Relaxed structures: P63/mmc Mg(0001) on R-3m RbTmO2(10-14)

12 cells of Mg(0001) on 4 of RbTmO2(10-14), with [5-1-40] along [3-2-1-1]; the film is strained by +1.6% and −1.2% in the plane and +0.0% along its normal. The learned potential PET-MAD placed the film on the substrate, for up to three pairs of terminations. DFT then relaxed up to 6 Å on each side of the interface, with the rest of the substrate held and the rest of the film rigid, and the same atoms of each slab alone.

The interface (Mg60O64Rb32Tm32), relaxed in r2SCAN+rVV10:
188
Lattice="3.4033 7.5617 0 -10.2098 7.5617 0 0 0 46.08" pbc="T T F"
Rb -5.098 4.292 6.931
Rb -1.694 4.292 6.931
Rb 1.709 4.292 6.931
Rb -5.098 11.854 6.931
O -6.809 6.624 7.245
O -3.406 6.624 7.245
O -0.003 6.624 7.245
O -6.809 14.185 7.245
Tm -8.509 8.023 7.52
Tm -5.106 8.023 7.52
Tm -1.703 8.023 7.52
Tm 1.7 8.023 7.52
O -0.001 2.032 7.629
O -6.808 9.594 7.629
O -3.405 9.594 7.629
O -0.001 9.594 7.629
O -8.509 8.194 9.705
O -5.105 8.194 9.705
O -1.702 8.194 9.705
O 1.701 8.194 9.705
Tm 0 2.183 9.913
Rb -6.804 5.848 9.914
Rb -3.401 5.848 9.914
Rb 0.003 5.848 9.914
Tm -6.807 9.745 9.913
Tm -3.404 9.745 9.913
Tm -0.001 9.745 9.913
Rb -6.804 13.409 9.914
O -1.703 3.636 10.201
O -8.509 11.197 10.201
O -5.106 11.197 10.201
O -1.703 11.197 10.201
O 0 2.214 12.267
O -6.806 9.775 12.267
O -3.403 9.776 12.267
O 0 9.776 12.267
Tm -1.702 3.684 12.522
Rb -8.508 7.465 12.522
Rb -5.105 7.465 12.522
Rb -1.702 7.465 12.522
Rb 1.702 7.465 12.522
Tm -8.508 11.246 12.522
Tm -5.105 11.246 12.522
Tm -1.702 11.246 12.522
O -6.806 5.154 12.778
O -3.403 5.154 12.778
O 0 5.154 12.778
O -6.806 12.716 12.778
O -1.702 3.745 14.785
O -8.508 11.307 14.785
O -5.105 11.307 14.785
O -1.702 11.307 14.785
Rb 0 1.435 15.04
Tm -6.806 5.216 15.04
Tm -3.403 5.216 15.04
Tm 0 5.216 15.04
Rb -6.806 8.997 15.04
Rb -3.403 8.997 15.04
Rb 0 8.997 15.04
Tm -6.806 12.777 15.04
O -8.508 6.686 15.296
O -5.105 6.686 15.296
O -1.702 6.686 15.296
O 1.702 6.686 15.296
O -6.806 5.277 17.303
O -3.403 5.277 17.303
O 0 5.277 17.303
O -6.806 12.839 17.303
Rb -1.702 2.967 17.558
Tm -8.508 6.747 17.558
Tm -5.105 6.747 17.558
Tm -1.702 6.747 17.558
Tm 1.702 6.748 17.558
Rb -8.508 10.528 17.558
Rb -5.105 10.528 17.558
Rb -1.702 10.528 17.558
O 0 0.656 17.814
O -6.806 8.218 17.814
O -3.403 8.218 17.814
O 0 8.218 17.814
O -8.508 6.809 19.821
O -5.105 6.809 19.821
O -1.702 6.809 19.821
O 1.702 6.809 19.821
Tm 0 0.718 20.077
Rb -3.403 4.498 20.077
Rb 0 4.498 20.077
Tm -6.806 8.279 20.077
Tm -3.403 8.279 20.077
Tm 0 8.279 20.077
Rb -6.806 12.06 20.077
Rb -3.403 12.06 20.077
O -1.702 2.188 20.332
O -8.508 9.749 20.332
O -5.105 9.749 20.332
O -1.702 9.749 20.332
O 0.01 0.8 22.337
O -6.804 8.375 22.342
O -3.406 8.365 22.342
O -0.011 8.352 22.334
Tm -1.703 2.22 22.583
Tm -8.508 9.809 22.585
Tm -5.107 9.815 22.585
Tm -1.701 9.797 22.569
Rb -5.102 6.108 22.703
Rb -1.702 6.094 22.722
Rb 1.701 6.112 22.745
Rb -5.109 13.676 22.721
O -3.4 3.749 22.885
O -0.013 3.747 22.896
O -6.807 11.334 22.916
O -3.396 11.323 22.876
O -1.72 2.262 24.768
O -8.491 9.881 24.788
O -5.097 9.902 24.782
O -1.712 9.873 24.772
Tm -3.38 11.293 25.04
Tm -3.417 3.693 25.055
Tm -0.014 3.67 25.069
Tm -6.806 11.304 25.097
Rb -6.813 7.747 25.334
Rb -3.377 7.721 25.402
Rb -0.053 7.684 25.44
Rb 0.015 0.123 25.505
O 1.638 5.145 25.526
O -5.074 5.196 25.488
O -5.059 12.683 25.535
O -1.721 4.976 25.667
Mg 1.412 5.332 27.516
Mg -5.015 5.597 27.484
Mg -4.803 12.714 27.533
Mg -1.824 4.681 27.696
Mg -1.39 10.456 28.62
Mg 0.453 2.507 28.712
Mg -4.334 9.466 28.697
Mg 1.096 8.723 28.781
Mg -1.906 7.459 28.88
Mg -7.096 7.819 28.869
Mg -6.893 11.052 28.899
Mg -6.686 14.49 29.029
Mg -5.731 4.762 31.101
Mg -3.138 2.854 31.332
Mg -0.332 4.125 31.282
Mg -2.877 5.951 31.335
Mg -0.004 7.239 31.348
Mg -5.361 7.882 31.35
Mg -0.602 1 31.426
Mg -2.566 9.176 31.352
Mg -7.975 9.723 31.374
Mg -5.118 11.035 31.395
Mg -7.709 12.874 31.4
Mg -8.242 6.583 31.456
Mg 0.439 2.441 33.959
Mg -2.114 4.332 33.959
Mg 0.722 5.592 33.959
Mg -4.666 6.222 33.959
Mg -1.83 7.482 33.959
Mg -7.219 8.113 33.959
Mg 1.006 8.743 33.959
Mg -4.383 9.373 33.959
Mg -1.546 10.633 33.959
Mg -6.935 11.263 33.959
Mg -4.099 12.524 33.959
Mg -6.651 14.414 33.959
Mg -0.593 0.94 36.554
Mg -3.145 2.83 36.554
Mg -0.309 4.09 36.554
Mg -5.698 4.721 36.554
Mg -2.861 5.981 36.554
Mg -8.25 6.611 36.554
Mg -0.025 7.241 36.554
Mg -5.414 7.871 36.554
Mg -2.578 9.132 36.554
Mg -7.966 9.762 36.554
Mg -5.13 11.022 36.554
Mg -7.683 12.912 36.554
Mg 0.438 2.441 39.168
Mg -2.114 4.332 39.168
Mg 0.722 5.592 39.168
Mg -4.667 6.222 39.168
Mg -1.831 7.482 39.168
Mg -7.219 8.112 39.168
Mg 1.005 8.743 39.168
Mg -4.383 9.373 39.168
Mg -1.547 10.633 39.168
Mg -6.936 11.263 39.168
Mg -4.099 12.523 39.168
Mg -6.652 14.414 39.168

The strained slab of P63/mmc Mg(0001) alone (Mg60), relaxed in r2SCAN+rVV10:
60
Lattice="3.4033 7.5617 0 -10.2098 7.5617 0 0 0 24" pbc="T T F"
Mg 0.425 2.477 6.78
Mg -2.128 4.367 6.779
Mg 0.708 5.628 6.78
Mg -4.681 6.258 6.779
Mg -1.844 7.518 6.78
Mg -7.233 8.148 6.779
Mg 0.992 8.778 6.779
Mg -4.397 9.409 6.784
Mg -1.56 10.669 6.779
Mg -6.949 11.299 6.779
Mg -4.113 12.559 6.779
Mg -6.665 14.45 6.779
Mg -0.597 0.981 9.422
Mg -3.149 2.871 9.422
Mg -0.313 4.132 9.422
Mg -5.702 4.761 9.422
Mg -2.866 6.022 9.421
Mg -8.254 6.652 9.422
Mg -0.03 7.282 9.422
Mg -5.418 7.912 9.422
Mg -2.582 9.173 9.422
Mg -7.97 9.803 9.422
Mg -5.135 11.064 9.423
Mg -7.687 12.954 9.422
Mg 0.431 2.479 11.999
Mg -2.122 4.369 11.999
Mg 0.714 5.629 11.999
Mg -4.674 6.26 11.999
Mg -1.838 7.52 11.999
Mg -7.227 8.15 11.999
Mg 0.998 8.78 11.999
Mg -4.391 9.41 11.999
Mg -1.554 10.671 11.999
Mg -6.943 11.301 11.999
Mg -4.107 12.561 11.999
Mg -6.659 14.451 11.999
Mg -0.601 0.977 14.593
Mg -3.153 2.868 14.593
Mg -0.317 4.128 14.593
Mg -5.706 4.758 14.593
Mg -2.869 6.018 14.593
Mg -8.258 6.649 14.593
Mg -0.034 7.279 14.593
Mg -5.422 7.909 14.593
Mg -2.586 9.169 14.593
Mg -7.974 9.799 14.593
Mg -5.138 11.059 14.593
Mg -7.691 12.95 14.593
Mg 0.43 2.479 17.207
Mg -2.122 4.369 17.207
Mg 0.714 5.629 17.207
Mg -4.675 6.26 17.207
Mg -1.839 7.52 17.207
Mg -7.227 8.15 17.207
Mg 0.998 8.78 17.207
Mg -4.391 9.41 17.207
Mg -1.555 10.671 17.207
Mg -6.944 11.301 17.207
Mg -4.107 12.561 17.207
Mg -6.66 14.451 17.207
